Relaxed point defects in CaBiRb4I3 (P4/nmm)

Each is one defect in a periodic cell, named by the atoms that it adds and removes. Nearby atoms may have rearranged, and its site needn't be the most stable one. Unless it was free, the lattice is the bulk crystal's, which may come from another functional.

One I vacancy (Bi8Ca8I23Rb32, net moment 1 μB), relaxed in r2SCAN+rVV10:
71
Lattice="10.4786 0 0 0 10.4786 0 0 0 31.1" pbc="T T T"
Bi 1.31 1.31 1.831
Bi 6.549 1.31 1.819
Bi 1.31 6.549 1.819
Bi 6.549 6.549 1.828
Rb 3.926 3.926 3.062
Rb 9.172 3.926 3.062
Rb 3.926 9.172 3.062
Rb 9.172 9.172 3.062
Rb 1.31 1.31 6.295
Rb 6.549 1.31 6.269
Rb 1.31 6.549 6.269
Rb 6.549 6.549 6.275
I 3.929 3.929 6.576
I 9.169 3.929 6.576
I 3.929 9.169 6.576
I 9.169 9.169 6.576
I 6.549 1.31 10.015
I 1.31 6.549 10.015
I 6.549 6.549 10.024
I 1.31 1.31 10.055
Rb 3.928 3.928 10.154
Rb 9.17 3.928 10.154
Rb 3.928 9.17 10.154
Rb 9.17 9.17 10.154
Rb 6.549 1.31 13.693
Rb 1.31 6.549 13.693
Rb 6.549 6.549 13.703
Rb 1.31 1.31 13.761
I 3.928 3.928 13.78
I 9.17 3.928 13.78
I 3.928 9.17 13.78
I 9.17 9.17 13.78
I 6.549 1.31 17.336
I 1.31 6.549 17.336
I 6.549 6.549 17.348
Rb 3.926 3.926 17.431
Rb 9.172 3.926 17.431
Rb 3.926 9.172 17.431
Rb 9.172 9.172 17.431
I 1.31 1.31 17.462
Rb 6.549 1.31 20.949
Rb 1.31 6.549 20.949
Rb 6.549 6.549 20.958
I 3.929 3.929 21.112
I 9.169 3.929 21.112
I 3.929 9.169 21.112
I 9.169 9.169 21.112
Rb 1.31 1.31 21.161
I 6.549 1.31 24.503
I 1.31 6.549 24.503
I 6.549 6.549 24.518
Rb 3.949 3.949 24.87
Rb 9.149 3.949 24.87
Rb 3.949 9.149 24.87
Rb 9.149 9.149 24.87
Rb 1.31 1.31 27.836
Rb 6.549 1.31 27.997
Rb 1.31 6.549 27.997
Rb 6.549 6.549 28.013
Bi 3.931 3.931 29.21
Bi 9.167 3.931 29.21
Bi 3.931 9.167 29.21
Bi 9.167 9.167 29.21
Ca 3.921 1.31 31.057
Ca 9.177 1.31 31.057
Ca 1.31 3.921 31.057
Ca 6.549 3.927 31.071
Ca 3.927 6.549 31.071
Ca 9.171 6.549 31.071
Ca 1.31 9.177 31.057
Ca 6.549 9.171 31.071
